Relaxed structures: P42/mnm SnO2(101) on C2/c Ta2O5(100)

1 cell of SnO2(101) on 1 of Ta2O5(100), with [010] along [010]; the film is strained by +1.8% and −3.9% in the plane and +0.9% along its normal. The learned potential PET-MAD placed the film on the substrate, for up to three pairs of terminations. DFT then relaxed up to 6 Å on each side of the interface, with the rest of the substrate held and the rest of the film rigid, and the same atoms of each slab alone.

The strained slab of P42/mnm SnO2(101) alone (28 O and 14 Sn atoms), relaxed in r2SCAN+rVV10:
42
Lattice="4.8378 0 0 0 5.5109 0 0 0 30.72" pbc="T T F"
O 2.058 1.628 6.518
O 2.78 4.383 6.518
Sn 1.376 0.01 7.382
Sn 3.462 2.765 7.382
O 4.528 1.091 8.08
O 0.309 3.846 8.081
O 2.72 2.596 9.265
O 2.118 5.351 9.265
Sn 3.654 0.94 10.003
Sn 1.183 3.695 10.003
O 0.283 2.065 10.828
O 4.555 4.821 10.828
O 2.679 0.792 11.844
O 2.158 3.549 11.844
Sn 1.21 1.95 12.68
Sn 3.628 4.706 12.68
O 0.26 0.351 13.516
O 4.576 3.105 13.515
O 2.158 1.826 14.524
O 2.679 4.58 14.523
Sn 1.21 0.227 15.36
Sn 3.628 2.983 15.36
O 4.576 1.382 16.195
O 0.26 4.139 16.196
O 2.158 0.103 17.203
O 2.679 2.857 17.203
Sn 3.628 1.26 18.04
Sn 1.21 4.015 18.04
O 0.26 2.416 18.876
O 4.576 5.17 18.875
O 2.703 1.141 19.889
O 2.135 3.897 19.89
Sn 1.237 2.268 20.721
Sn 3.602 5.025 20.72
O 0.304 0.613 21.453
O 4.536 3.37 21.451
O 2.109 2.118 22.644
O 2.729 4.873 22.644
Sn 1.043 0.44 23.343
Sn 3.798 3.194 23.341
O 4.469 1.57 24.207
O 0.367 4.327 24.211
